Relaxed point defects in NbTe2I2 (C2/m)

Each is one defect in a periodic cell, named by the atoms that it adds and removes. Nearby atoms may have rearranged, and its site needn't be the most stable one. Unless it was free, the lattice is the bulk crystal's, which may come from another functional.

One Nb vacancy (I20Nb9Te20, charge -1), relaxed in r2SCAN+rVV10:
49
Lattice="-7.8853 6.336 -7.1525 -7.8853 -6.336 -7.1525 -10.3335 0 7.18" pbc="T T T"
Te -15.783 0.417 -12.505
Te -18.651 -0.003 -9.553
Te -11.65 -0.052 -9.46
I -12.873 -3.659 -8.751
I -12.769 3.786 -8.725
Te -20.968 0.03 -8.234
Te -13.852 0.111 -7.978
Nb -18.826 -1.541 -7.176
Nb -18.816 1.55 -7.165
Nb -11.596 1.572 -7.09
Nb -11.691 -1.505 -7.039
Te -23.79 -0.373 -6.303
Te -16.663 0.006 -6.177
Te -9.478 -0.063 -6.114
I -6.593 2.403 -5.557
I -17.565 -3.652 -5.474
I -14.055 -2.598 -5.477
I -17.488 3.683 -5.481
I -10.101 3.703 -5.49
I -6.501 -2.443 -5.424
I -13.819 2.793 -5.436
I -10.564 -3.559 -5.247
Te -18.921 -0.012 -4.775
Te -11.693 0.106 -4.659
Te -14.491 -0.059 -2.428
Te -7.232 0.02 -2.372
I -8.575 -3.619 -1.658
I -12.186 -2.68 -1.659
I -12.264 2.679 -1.672
I -15.904 3.455 -1.72
I -15.803 -3.738 -1.614
I -19.589 2.515 -1.571
I -8.624 3.678 -1.627
I -19.666 -2.41 -1.541
Te -16.692 -0.16 -0.934
Te -9.481 0.02 -0.947
Te -1.699 0.455 -0.594
Nb -14.498 -1.64 -0.027
Nb -7.296 -1.501 0.034
Nb -14.534 1.439 -0.015
Nb -7.327 1.574 0.023
Nb -18.115 4.515 -0.02
Te -12.29 -0.039 0.849
Te -5.129 0.056 0.949
I -13.25 -3.749 1.623
I -13.337 3.667 1.612
Te -14.474 -0.15 2.378
Te -7.337 0.059 2.435
Te -10.215 -0.297 4.825

One Nb vacancy (I20Nb9Te20, charge -3), relaxed in r2SCAN+rVV10:
49
Lattice="-7.8853 6.336 -7.1525 -7.8853 -6.336 -7.1525 -10.3335 0 7.18" pbc="T T T"
Te -15.544 -0.459 -11.648
Te -18.773 0.001 -9.552
Te -11.601 -0.087 -9.453
I -12.881 -3.658 -8.767
I -12.809 3.684 -8.775
Te -21.017 0.022 -8.054
Te -13.808 0.032 -7.967
Nb -18.806 1.553 -7.156
Nb -7.896 4.724 -7.16
Nb -18.841 -1.529 -7.136
Nb -11.569 1.517 -7.079
Nb -11.615 -1.556 -7.04
Te -24.22 0.265 -6.462
Te -16.646 -0.003 -6.192
Te -9.429 -0.058 -6.102
I -6.5 2.561 -5.584
I -17.527 -3.662 -5.472
I -13.973 -2.655 -5.452
I -6.491 -2.456 -5.547
I -10.191 3.637 -5.469
I -17.457 3.679 -5.521
I -13.827 2.739 -5.447
I -10.373 -3.601 -5.333
Te -18.878 0.019 -4.737
Te -11.653 0.032 -4.646
Te -14.47 0.03 -2.471
Te -7.21 0.011 -2.386
I -15.722 -3.603 -1.806
I -12.126 -2.647 -1.671
I -12.278 2.738 -1.677
I -15.921 3.637 -1.657
I -8.575 -3.654 -1.648
I -19.62 -2.438 -1.59
I -8.639 3.679 -1.599
I -19.595 2.53 -1.534
Te -16.682 -0.07 -0.99
Te -9.45 -0.004 -0.938
Te -1.88 0.294 -0.66
Nb -14.484 -1.562 -0.086
Nb -7.252 -1.523 0.018
Nb -14.54 1.52 -0.042
Nb -7.289 1.548 0.03
Te -12.3 0.033 0.842
Te -5.068 0.026 0.934
I -13.215 -3.65 1.64
I -13.294 3.7 1.65
Te -14.517 -0.086 2.324
Te -7.324 0.026 2.424
Te -10.603 -0.483 4.502

One Nb vacancy (I20Nb9Te20, charge -2, atomic moments summing to 0.5 μB), relaxed in r2SCAN+rVV10:
49
Lattice="-7.8853 6.336 -7.1525 -7.8853 -6.336 -7.1525 -10.3335 0 7.18" pbc="T T T"
Te -15.502 -0.428 -11.646
Te -18.784 0.012 -9.552
Te -11.582 -0.085 -9.451
I -12.893 -3.662 -8.775
I -12.778 3.711 -8.754
Te -21.01 0.029 -8.06
Te -13.785 0.027 -7.966
Nb -18.804 1.554 -7.151
Nb -18.843 -1.533 -7.143
Nb -11.549 1.521 -7.083
Nb -11.601 -1.577 -7.048
Te -24.242 0.336 -6.462
Te -16.647 -0.009 -6.197
Te -9.41 -0.073 -6.114
I -6.527 2.563 -5.593
I -17.532 -3.667 -5.477
I -6.486 -2.485 -5.534
I -13.817 2.73 -5.456
I -17.452 3.674 -5.51
I -10.192 3.675 -5.496
I -13.956 -2.65 -5.443
I -10.347 -3.645 -5.338
Te -18.876 0.009 -4.742
Te -11.63 0.025 -4.659
Te -14.475 0.018 -2.461
Te -7.214 0.008 -2.38
I -15.748 -3.647 -1.788
I -8.566 -3.666 -1.653
I -12.157 -2.66 -1.665
I -12.286 2.727 -1.677
I -19.624 -2.491 -1.588
I -15.918 3.666 -1.646
I -8.651 3.673 -1.609
I -19.576 2.54 -1.546
Te -16.695 -0.075 -1.001
Te -9.452 0.003 -0.937
Te -1.857 0.341 -0.663
Nb -14.503 -1.572 -0.07
Nb -7.265 -1.53 0.021
Nb -14.555 1.523 -0.043
Nb -7.29 1.552 0.032
Nb -18.213 4.729 0.016
Te -12.322 0.033 0.845
Te -5.092 0.014 0.95
I -13.209 -3.657 1.645
I -13.323 3.717 1.644
Te -14.532 -0.075 2.328
Te -7.323 0.021 2.432
Te -10.628 -0.451 4.505

One Te vacancy (I20Nb10Te19, charge -2), loosely relaxed in r2SCAN+rVV10:
49
Lattice="-7.8853 6.336 -7.1525 -7.8853 -6.336 -7.1525 -10.3335 0 7.18" pbc="T T T"
Te -14.964 0.002 -12.455
Te -18.825 0 -9.492
Te -11.529 0.004 -9.496
I -12.884 -3.637 -8.781
I -12.891 3.63 -8.776
Te -21.015 -0.002 -7.966
Te -13.72 0.009 -7.98
Nb -18.818 -1.54 -7.092
Nb -11.515 -1.545 -7.111
Nb -18.827 1.543 -7.082
Nb -11.507 1.548 -7.109
Te -16.63 0.006 -6.165
Te -9.278 -0.003 -6.224
I -6.599 -2.67 -5.57
I -6.585 2.672 -5.591
I -10.14 -3.774 -5.521
I -10.135 3.772 -5.516
I -17.492 -3.65 -5.448
I -13.806 -2.7 -5.441
I -13.818 2.698 -5.44
I -17.515 3.649 -5.435
Te -18.855 0 -4.684
Te -11.537 0.009 -4.721
Te -14.463 -0.018 -2.36
Te -7.244 -0.012 -2.346
I -19.605 -2.626 -1.668
I -19.59 2.637 -1.68
I -8.637 -3.68 -1.597
I -12.297 -2.689 -1.584
I -12.28 2.691 -1.59
I -8.62 3.693 -1.608
I -15.887 3.819 -1.556
I -15.91 -3.814 -1.539
Te -16.806 0.005 -0.989
Te -2.314 -0.011 -1.01
Te -9.522 0.01 -0.871
Nb -18.299 -4.813 -0.126
Nb -18.278 4.813 -0.137
Nb -14.616 -1.535 0.037
Nb -14.601 1.533 0.016
Nb -7.285 1.533 0.04
Nb -7.299 -1.525 0.054
Te -5.06 0.001 0.943
Te -12.403 -0.002 1.01
I -13.349 -3.736 1.686
I -13.32 3.723 1.672
Te -14.732 0.014 2.406
Te -7.379 0.006 2.424
Te -10.348 0.004 4.647

One Te vacancy (I20Nb10Te19, charge -4), loosely relaxed in r2SCAN+rVV10:
49
Lattice="-7.8853 6.336 -7.1525 -7.8853 -6.336 -7.1525 -10.3335 0 7.18" pbc="T T T"
Te -15.054 0.002 -12.482
Te -18.718 -0.013 -9.454
Te -11.508 -0.005 -9.512
I -12.902 -3.604 -8.796
I -12.9 3.605 -8.793
Te -20.947 0.007 -7.979
Te -13.828 0.005 -7.973
Nb -11.546 -1.522 -7.138
Nb -11.542 1.523 -7.138
Nb -18.762 -1.519 -7.035
Nb -18.749 1.52 -7.043
Te -9.282 0 -6.26
Te -16.504 -0.002 -6.098
I -6.618 -2.68 -5.59
I -6.612 2.676 -5.613
I -10.142 -3.74 -5.538
I -10.138 3.731 -5.526
I -17.515 -3.643 -5.396
I -13.796 -2.73 -5.411
I -13.786 2.727 -5.412
I -17.501 3.645 -5.407
Te -18.921 0.015 -4.658
Te -11.596 0.004 -4.749
Te -14.47 -0.023 -2.394
Te -7.222 -0.007 -2.314
I -19.61 -2.652 -1.718
I -19.617 2.652 -1.713
I -15.896 -3.804 -1.551
I -8.613 -3.64 -1.571
I -12.254 -2.685 -1.568
I -12.254 2.692 -1.573
I -8.609 3.652 -1.557
I -15.884 3.82 -1.561
Te -16.865 0.006 -1.007
Te -2.433 0.004 -1.031
Te -9.453 0.006 -0.797
Nb -18.361 -4.845 -0.193
Nb -18.352 4.838 -0.198
Nb -14.656 -1.53 0.005
Nb -14.637 1.53 -0.01
Nb -7.222 -1.508 0.103
Nb -7.22 1.509 0.105
Te -4.924 0.002 0.922
Te -12.457 -0.009 0.998
I -13.371 -3.717 1.67
I -13.367 3.718 1.663
Te -14.764 0.018 2.385
Te -7.366 0.004 2.482
Te -10.284 0.003 4.602

One Te vacancy (I20Nb10Te19, charge -3, atomic moments summing to 0.6 μB), loosely relaxed in r2SCAN+rVV10:
49
Lattice="-7.8853 6.336 -7.1525 -7.8853 -6.336 -7.1525 -10.3335 0 7.18" pbc="T T T"
Te -14.99 0.002 -12.46
Te -18.783 -0.006 -9.476
Te -11.511 -0.003 -9.502
I -12.895 -3.619 -8.78
I -12.891 3.622 -8.785
Te -20.988 0.002 -7.97
Te -13.766 0.001 -7.978
Nb -18.796 -1.529 -7.064
Nb -11.522 -1.531 -7.121
Nb -18.795 1.531 -7.065
Nb -11.524 1.535 -7.123
Te -9.273 0.004 -6.236
Te -16.574 0.002 -6.131
I -6.605 -2.682 -5.576
I -6.595 2.675 -5.601
I -10.138 -3.76 -5.522
I -10.136 3.753 -5.519
I -17.504 -3.65 -5.425
I -13.802 -2.715 -5.441
I -13.804 2.717 -5.43
I -17.499 3.645 -5.43
Te -18.892 0.01 -4.669
Te -11.567 0.01 -4.733
Te -14.464 -0.02 -2.379
Te -7.23 -0.008 -2.337
I -19.602 -2.641 -1.686
I -19.604 2.647 -1.683
I -8.629 -3.667 -1.586
I -12.279 -2.69 -1.576
I -12.267 2.699 -1.589
I -8.619 3.677 -1.588
I -15.889 3.823 -1.553
I -15.909 -3.813 -1.543
Te -16.834 0.009 -0.997
Te -2.354 -0.002 -1.021
Te -9.514 0.005 -0.846
Nb -18.304 4.822 -0.153
Nb -18.317 -4.824 -0.146
Nb -14.631 -1.53 0.021
Nb -14.608 1.527 0.005
Nb -7.277 -1.517 0.065
Nb -7.273 1.521 0.061
Te -5.017 0 0.931
Te -12.41 -0.011 0.993
I -13.355 -3.724 1.678
I -13.339 3.72 1.669
Te -14.748 0.012 2.395
Te -7.373 0.005 2.447
Te -10.329 0.002 4.632

One I vacancy (I19Nb10Te20, charge +1), relaxed in r2SCAN+rVV10:
49
Lattice="-7.8853 6.336 -7.1525 -7.8853 -6.336 -7.1525 -10.3335 0 7.18" pbc="T T T"
Te -15.951 -0.107 -11.887
Te -11.521 -0.031 -9.58
Te -18.79 0.006 -9.529
I -12.867 -3.709 -8.797
I -12.889 3.617 -8.84
Te -13.708 -0.031 -8.074
Te -20.989 0.041 -8.043
Nb -11.531 -1.579 -7.169
Nb -11.522 1.513 -7.176
Nb -7.908 4.74 -7.15
Nb -8.083 -4.893 -7.13
Nb -18.809 -1.523 -7.119
Nb -18.789 1.584 -7.145
Te -9.324 -0.041 -6.298
Te -16.637 0.02 -6.185
Te -24.038 0.094 -6.12
I -17.461 -3.631 -5.452
I -10.083 -3.615 -5.49
I -13.827 -2.666 -5.482
I -13.805 2.656 -5.517
I -6.54 2.661 -5.511
I -10.21 3.609 -5.516
I -17.455 3.693 -5.494
Te -11.497 -0.032 -4.764
Te -18.86 0.046 -4.733
Te -14.528 0.162 -2.473
Te -7.253 0.006 -2.384
I -12.179 -2.628 -1.728
I -8.578 -3.69 -1.625
I -19.585 -2.742 -1.636
I -19.525 2.6 -1.64
I -12.247 2.679 -1.62
I -15.915 3.707 -1.596
I -8.629 3.676 -1.607
I -15.963 -3.638 -1.312
Te -2.258 -0.149 -0.992
Te -16.659 -0.057 -0.852
Te -9.457 -0.016 -0.901
Nb -14.289 -1.438 -0.193
Nb -7.259 -1.549 0.012
Nb -14.555 1.594 0.017
Nb -7.286 1.551 0.021
Te -5.089 0.023 0.944
Te -12.357 0.143 1.081
I -13.238 -3.557 1.601
I -13.271 3.742 1.673
Te -14.748 -0.146 2.28
Te -7.297 -0.003 2.419
Te -10.326 -0.027 4.789

One I vacancy (I19Nb10Te20, charge -1), relaxed in r2SCAN+rVV10:
49
Lattice="-7.8853 6.336 -7.1525 -7.8853 -6.336 -7.1525 -10.3335 0 7.18" pbc="T T T"
Te -15.976 -0.086 -11.91
Te -11.499 -0.028 -9.569
Te -18.84 0.006 -9.528
I -12.876 3.604 -8.851
I -12.845 -3.66 -8.813
Te -13.703 -0.04 -8.081
Te -21.026 0.034 -8.013
Nb -8.069 -4.895 -7.168
Nb -11.513 -1.562 -7.161
Nb -11.527 1.515 -7.174
Nb -7.907 4.762 -7.159
Nb -18.819 -1.521 -7.125
Nb -18.814 1.57 -7.137
Te -16.631 0.018 -6.222
Te -9.314 -0.015 -6.234
Te -24.031 0.117 -6.098
I -17.43 -3.586 -5.463
I -10.062 -3.622 -5.514
I -13.793 -2.687 -5.524
I -13.829 2.66 -5.538
I -6.547 2.726 -5.477
I -17.473 3.644 -5.485
I -10.219 3.623 -5.535
Te -11.543 -0.003 -4.75
Te -18.833 0.03 -4.733
Te -7.188 -0.021 -2.419
Te -14.528 0.091 -2.428
I -8.648 -3.679 -1.667
I -19.565 -2.715 -1.655
I -12.218 -2.686 -1.709
I -8.64 3.695 -1.654
I -19.52 2.603 -1.625
I -12.271 2.724 -1.636
I -15.899 3.682 -1.566
I -15.985 -3.616 -1.311
Te -2.283 -0.131 -1.033
Te -9.625 0.02 -0.915
Te -16.604 -0.06 -0.72
Nb -14.223 -1.413 -0.066
Nb -7.325 1.521 -0.052
Nb -7.345 -1.519 -0.041
Nb -14.451 1.538 0.073
Te -5.122 -0.006 0.901
Te -12.101 0.091 0.999
I -13.253 -3.588 1.693
I -13.23 3.717 1.703
Te -14.767 -0.146 2.337
Te -7.382 0.012 2.362
Te -10.294 -0.05 4.763

One interstitial Nb atom (I20Nb11Te20, charge +1), loosely relaxed in r2SCAN+rVV10:
51
Lattice="-7.8853 6.336 -7.1525 -7.8853 -6.336 -7.1525 -10.3335 0 7.18" pbc="T T T"
Te -15.934 -0.004 -12.089
Te -11.55 0.056 -9.641
Te -18.831 -0.003 -9.48
I -12.776 -3.643 -8.98
I -12.913 3.659 -8.839
Te -13.757 0.007 -8.16
Te -20.977 0 -7.903
Nb -11.566 -1.528 -7.261
Nb -11.569 1.561 -7.224
Nb -18.721 -1.518 -7.079
Nb -18.777 1.571 -7.084
Te -9.347 0.022 -6.397
Te -24.032 -0.023 -6.337
Te -16.562 0.055 -6.194
I -10.175 -3.644 -5.68
I -13.78 -2.669 -5.572
I -10.215 3.694 -5.634
I -6.597 -2.734 -5.521
I -13.795 2.652 -5.509
I -6.65 2.715 -5.548
I -17.431 -3.559 -5.4
I -17.449 3.648 -5.434
Te -11.507 -0.03 -4.845
Te -18.755 0.041 -4.682
Te -7.332 0.002 -2.397
Te -14.396 0.012 -2.182
I -19.508 -2.719 -1.865
I -19.579 2.661 -1.756
I -8.669 -3.663 -1.646
I -15.831 -3.63 -1.604
I -15.89 3.617 -1.623
I -8.634 3.652 -1.642
I -12.246 -2.613 -1.48
I -12.266 2.673 -1.449
Te -2.43 -0.024 -1.024
Te -16.658 -0.023 -0.801
Te -9.54 0.002 -0.828
Nb -18.285 -4.804 -0.163
Nb -18.321 4.801 -0.168
Nb -7.297 -1.528 0.018
Nb -7.306 1.519 0.012
Nb -14.486 -1.534 0.22
Nb -14.539 1.539 0.221
Te -5.068 0.01 0.896
Te -12.199 0.036 1.145
I -13.212 -3.681 1.788
I -13.268 3.62 1.916
Te -7.308 0.014 2.428
Te -14.847 -0.019 2.686
Nb -12.545 1.288 3.667
Te -10.183 0.012 4.503

One interstitial Nb atom (I20Nb11Te20, charge +3), relaxed in r2SCAN+rVV10:
51
Lattice="-7.8853 6.336 -7.1525 -7.8853 -6.336 -7.1525 -10.3335 0 7.18" pbc="T T T"
Te -15.787 -0.047 -11.904
Te -11.523 -0.046 -9.566
Te -18.805 0.135 -9.564
I -12.938 -3.682 -8.761
I -12.884 3.669 -8.82
Te -13.732 -0.059 -8.09
Te -21.027 0.135 -8.076
Nb -11.511 -1.569 -7.157
Nb -18.835 -1.353 -7.161
Nb -11.545 1.524 -7.172
Nb -7.902 4.758 -7.156
Nb -7.879 -4.811 -7.143
Nb -18.828 1.674 -7.139
Te -23.909 -0.052 -6.198
Te -9.353 0.001 -6.207
Te -16.63 0.119 -6.234
I -13.835 2.649 -5.551
I -10.168 -3.706 -5.518
I -13.75 -2.723 -5.454
I -6.536 -2.667 -5.471
I -6.487 2.656 -5.537
I -17.448 3.694 -5.451
I -10.189 3.652 -5.5
I -17.199 -3.625 -5.079
Te -11.573 -0.007 -4.759
Te -18.843 0.109 -4.736
Te -14.607 -0.113 -2.416
Te -7.214 0.094 -2.341
I -12.516 2.752 -2.014
I -8.609 -3.653 -1.652
I -15.988 3.603 -1.657
I -15.912 -3.68 -1.559
I -19.563 -2.69 -1.632
I -12.306 -2.63 -1.646
I -19.585 2.63 -1.626
I -8.886 3.52 -1.517
Te -9.61 -0.174 -1.01
Te -2.171 -0.008 -0.96
Te -16.771 -0.025 -0.886
Nb -14.56 1.516 -0.063
Nb -14.593 -1.567 0.036
Nb -7.257 -1.566 0.012
Nb -10.916 1.962 0.037
Nb -7.291 1.506 0.108
Te -5.071 -0.034 0.924
Te -12.243 -0.166 1.068
I -12.987 3.53 1.551
I -13.26 -3.651 1.686
Te -14.655 0.104 2.378
Te -7.227 -0.117 2.465
Te -10.274 -0.021 4.781

One interstitial Nb atom (I20Nb11Te20, charge -1), loosely relaxed in r2SCAN+rVV10:
51
Lattice="-7.8853 6.336 -7.1525 -7.8853 -6.336 -7.1525 -10.3335 0 7.18" pbc="T T T"
Te -15.878 -0.005 -11.969
Te -11.376 -0.003 -9.64
Te -18.767 0.001 -9.496
I -12.527 -3.435 -9.188
I -12.53 3.447 -9.177
Te -13.649 0.008 -8.245
Te -20.996 -0.001 -8.037
Nb -11.494 -1.559 -7.297
Nb -11.482 1.564 -7.301
Nb -18.847 -1.538 -7.089
Nb -18.85 1.536 -7.085
Te -23.953 0.001 -6.179
Te -16.633 0 -6.186
Te -9.367 -0.004 -6.224
I -13.854 -2.711 -5.656
I -13.851 2.715 -5.669
I -10.262 -3.744 -5.612
I -10.255 3.737 -5.6
I -6.614 -2.676 -5.49
I -6.595 2.683 -5.497
I -17.556 -3.459 -5.124
I -17.561 3.463 -5.111
Te -11.668 0.006 -4.889
Te -18.846 -0.005 -4.686
Te -14.453 0 -2.312
Te -6.913 -0.01 -2.035
I -15.843 -3.658 -1.551
I -12.284 -2.701 -1.578
I -19.372 -2.589 -1.643
I -19.342 2.57 -1.646
I -12.268 2.685 -1.581
I -15.846 3.651 -1.554
I -8.666 -3.598 -1.507
I -8.667 3.586 -1.502
Te -2.162 0 -1.105
Te -16.697 -0.002 -0.886
Te -9.898 -0.005 -0.895
Nb -18.224 -4.781 -0.023
Nb -18.22 4.777 -0.023
Nb -14.562 -1.557 0.09
Nb -14.566 1.556 0.09
Te -5.359 -0.004 0.153
Nb -7.761 -1.427 0.37
Nb -7.759 1.423 0.366
Te -12.405 0 1.042
I -13.28 -3.718 1.7
I -13.278 3.719 1.698
Nb -9.67 0.002 1.819
Te -14.737 0 2.498
Te -7.146 0.004 2.819
Te -10.156 0 4.743

One interstitial Nb atom (I20Nb11Te20, charge -3), relaxed in r2SCAN+rVV10:
51
Lattice="-7.8853 6.336 -7.1525 -7.8853 -6.336 -7.1525 -10.3335 0 7.18" pbc="T T T"
Te -15.871 0.013 -11.95
Te -11.376 -0.007 -9.683
Te -18.673 -0.009 -9.466
I -12.572 -3.465 -9.199
I -12.52 3.452 -9.227
Te -13.832 0.001 -8.202
Te -20.986 0.012 -8.024
Nb -11.56 1.531 -7.351
Nb -11.576 -1.535 -7.349
Nb -18.805 -1.502 -7.053
Nb -18.792 1.504 -7.058
Te -9.425 -0.017 -6.266
Te -23.874 -0.004 -6.159
Te -16.475 0.002 -6.245
I -13.851 -2.774 -5.664
I -13.854 2.768 -5.68
I -10.273 -3.742 -5.634
I -10.258 3.73 -5.638
I -6.625 -2.668 -5.489
I -6.617 2.677 -5.484
I -17.548 -3.463 -5.101
I -17.533 3.464 -5.092
Te -11.742 0.011 -4.932
Te -18.905 0.007 -4.67
Te -14.47 -0.012 -2.305
Te -6.956 -0.004 -2.059
I -12.277 -2.706 -1.57
I -19.333 -2.599 -1.63
I -19.332 2.602 -1.632
I -12.278 2.7 -1.567
I -15.816 -3.649 -1.547
I -8.668 -3.537 -1.513
I -8.671 3.532 -1.505
I -15.806 3.657 -1.545
Te -2.132 -0.002 -1.103
Te -16.725 0 -0.862
Te -9.928 0.001 -0.875
Nb -18.185 -4.794 -0.01
Nb -18.186 4.79 -0.005
Nb -14.559 -1.55 0.1
Te -5.365 -0.005 0.117
Nb -14.561 1.549 0.099
Nb -7.768 -1.418 0.364
Nb -7.765 1.415 0.368
Te -12.397 0.001 1.059
I -13.288 -3.7 1.71
I -13.295 3.69 1.715
Nb -9.657 0 1.834
Te -14.737 0 2.508
Te -7.121 -0.004 2.82
Te -10.127 -0.003 4.752

One interstitial Nb atom (I20Nb11Te20, charge +2, atomic moments summing to 0.9 μB), relaxed in r2SCAN+rVV10:
51
Lattice="-7.8853 6.336 -7.1525 -7.8853 -6.336 -7.1525 -10.3335 0 7.18" pbc="T T T"
Te -15.784 -0.045 -11.898
Te -11.523 -0.048 -9.561
Te -18.791 0.131 -9.56
I -12.934 -3.671 -8.766
I -12.874 3.667 -8.82
Te -13.727 -0.045 -8.077
Te -21.022 0.132 -8.085
Nb -18.841 -1.366 -7.162
Nb -11.539 1.528 -7.173
Nb -7.898 4.767 -7.155
Nb -7.88 -4.81 -7.134
Nb -11.515 -1.567 -7.15
Nb -18.824 1.67 -7.141
Te -23.91 -0.047 -6.198
Te -9.35 0.001 -6.214
Te -16.638 0.098 -6.213
I -13.833 2.647 -5.554
I -10.163 -3.695 -5.507
I -13.74 -2.719 -5.463
I -6.541 -2.667 -5.48
I -6.489 2.662 -5.533
I -10.175 3.649 -5.499
I -17.426 3.677 -5.448
I -17.187 -3.611 -5.087
Te -11.565 -0.002 -4.758
Te -18.867 0.109 -4.743
Te -14.599 -0.102 -2.423
Te -7.208 0.088 -2.348
I -12.536 2.775 -2.016
I -8.609 -3.656 -1.657
I -12.312 -2.637 -1.654
I -15.912 -3.681 -1.56
I -19.573 -2.696 -1.635
I -19.587 2.635 -1.633
I -15.999 3.617 -1.649
I -8.871 3.519 -1.509
Te -9.618 -0.204 -1.03
Te -16.773 -0.019 -0.901
Te -2.177 -0.005 -0.948
Nb -14.57 1.512 -0.062
Nb -7.265 -1.552 0.01
Nb -14.583 -1.547 0.029
Nb -10.929 1.944 0.034
Nb -7.28 1.504 0.106
Te -5.068 -0.033 0.924
Te -12.239 -0.201 1.103
I -13.005 3.524 1.54
I -13.257 -3.654 1.691
Te -14.667 0.096 2.385
Te -7.23 -0.109 2.462
Te -10.285 -0.014 4.786

One interstitial Te atom (I20Nb10Te21, charge +2), loosely relaxed in r2SCAN+rVV10:
51
Lattice="-7.8853 6.336 -7.1525 -7.8853 -6.336 -7.1525 -10.3335 0 7.18" pbc="T T T"
Te -16.19 0.385 -11.861
Te -14.066 -1.33 -11.587
Te -18.761 -0.016 -9.615
Te -11.416 0.125 -9.521
I -12.801 -3.675 -8.818
I -12.818 3.748 -8.782
Te -20.993 -0.028 -8.177
Te -13.69 0.125 -8.099
Nb -18.822 -1.549 -7.209
Nb -11.581 -1.484 -7.176
Nb -18.82 1.543 -7.216
Nb -7.904 -4.589 -7.129
Nb -11.526 1.641 -7.111
Nb -7.843 4.762 -6.95
Te -23.778 0.326 -6.516
Te -16.653 -0.003 -6.263
Te -9.387 0.003 -6.261
I -6.606 2.168 -5.709
I -13.867 -2.618 -5.565
I -6.543 -2.463 -5.587
I -17.515 -3.661 -5.545
I -10.262 -3.561 -5.491
I -13.82 2.721 -5.506
I -17.473 3.656 -5.536
I -10.116 3.657 -5.37
Te -18.876 0.001 -4.81
Te -11.571 0.033 -4.758
Te -14.411 -0.035 -2.539
Te -7.192 0.003 -2.417
I -15.906 -3.704 -1.675
I -8.596 -3.64 -1.673
I -12.26 -2.739 -1.741
I -12.264 2.702 -1.711
I -8.585 3.686 -1.686
I -19.554 -2.622 -1.635
I -15.896 3.711 -1.573
I -19.515 2.772 -1.532
Te -16.66 -0.043 -1.148
Te -9.45 0.013 -1.024
Te -2.158 0.043 -0.726
Nb -14.487 -1.556 -0.106
Nb -14.494 1.478 -0.111
Nb -7.284 -1.52 -0.013
Nb -7.299 1.568 -0.03
Te -12.273 -0.025 0.775
Te -5.132 0.038 0.979
I -13.231 -3.656 1.599
I -13.297 3.618 1.621
Te -14.424 -0.046 2.32
Te -7.39 0.035 2.373
Te -10.313 -0.02 4.937

One interstitial Te atom (I20Nb10Te21, charge -2), relaxed in r2SCAN+rVV10:
51
Lattice="-7.8853 6.336 -7.1525 -7.8853 -6.336 -7.1525 -10.3335 0 7.18" pbc="T T T"
Te -15.825 0.022 -11.89
Te -18.795 0.025 -9.537
Te -11.485 0.014 -9.537
I -12.861 -3.638 -8.789
I -12.858 3.7 -8.8
Te -13.722 0.036 -8.086
Te -21.007 0.039 -8.049
Nb -18.807 1.582 -7.151
Nb -11.532 1.579 -7.154
Nb -7.897 -4.784 -7.14
Nb -18.818 -1.516 -7.143
Nb -11.542 -1.519 -7.14
Nb -7.886 4.822 -7.14
Te -23.916 0.038 -6.15
Te -16.626 0.025 -6.212
Te -9.343 0.024 -6.238
I -17.498 -3.639 -5.497
I -6.615 -2.712 -5.521
I -13.867 -2.619 -5.501
I -13.844 2.693 -5.51
I -6.583 2.746 -5.526
I -10.183 3.631 -5.451
I -17.491 3.704 -5.506
I -10.226 -3.574 -5.425
Te -18.861 0.045 -4.756
Te -11.559 0.041 -4.758
Te -14.536 0.042 -2.405
Te -7.2 0.036 -2.412
I -12.242 -2.702 -1.717
I -12.284 2.776 -1.699
I -8.597 -3.65 -1.643
I -15.847 -3.571 -1.622
I -19.559 -2.664 -1.608
I -19.566 2.718 -1.624
I -15.884 3.637 -1.617
I -8.617 3.71 -1.633
Te -16.77 0.013 -0.953
Te -9.517 0.027 -0.977
Te -2.291 0.017 -0.645
Nb -14.562 -1.499 -0.005
Nb -7.282 -1.478 0
Nb -7.298 1.544 0.01
Nb -14.581 1.567 0.003
Te -12.289 0.043 0.654
Te -5.062 0.038 0.99
I -13.239 -3.612 1.654
I -13.231 3.68 1.663
Te -15.04 0.005 2.303
Te -7.38 0.029 2.422
Te -12.452 0.028 3.594
Te -9.868 0.042 4.891

One interstitial Te atom (I20Nb10Te21, charge -4), relaxed in r2SCAN+rVV10:
51
Lattice="-7.8853 6.336 -7.1525 -7.8853 -6.336 -7.1525 -10.3335 0 7.18" pbc="T T T"
Te -15.794 0.042 -11.886
Te -18.713 0.02 -9.533
Te -11.417 0.019 -9.511
I -12.856 -3.64 -8.766
I -12.836 3.704 -8.78
Te -21.057 0.038 -8.098
Te -13.729 0.038 -8.084
Nb -18.838 -1.501 -7.159
Nb -18.818 1.559 -7.169
Nb -11.518 -1.494 -7.112
Nb -11.501 1.556 -7.124
Nb -7.862 4.85 -7.132
Te -23.822 0.03 -6.209
Te -16.612 0.019 -6.192
Te -9.257 0.021 -6.212
I -17.528 -3.653 -5.503
I -6.583 -2.737 -5.516
I -13.87 -2.649 -5.481
I -13.843 2.705 -5.493
I -6.585 2.789 -5.518
I -17.495 3.702 -5.51
I -10.214 -3.565 -5.41
I -10.196 3.631 -5.432
Te -18.935 0.039 -4.777
Te -11.62 0.04 -4.751
Te -14.54 0.022 -2.43
Te -7.206 0.036 -2.398
I -12.239 -2.712 -1.733
I -12.266 2.775 -1.717
I -15.881 -3.55 -1.65
I -8.577 -3.637 -1.632
I -19.575 -2.691 -1.598
I -19.552 2.75 -1.607
I -15.869 3.624 -1.646
I -8.607 3.695 -1.626
Te -9.517 0.024 -0.951
Te -16.888 0.036 -0.937
Te -2.268 0.026 -0.629
Nb -18.193 -4.795 0.043
Nb -14.626 -1.478 -0.032
Nb -7.275 -1.48 0.015
Nb -14.62 1.546 -0.034
Nb -7.291 1.541 0.026
Te -12.333 0.033 0.64
Te -5.05 0.037 1
I -13.239 -3.588 1.625
I -13.259 3.65 1.633
Te -15.079 0.026 2.295
Te -7.372 0.026 2.439
Te -12.481 0.033 3.588
Te -9.872 0.033 4.869
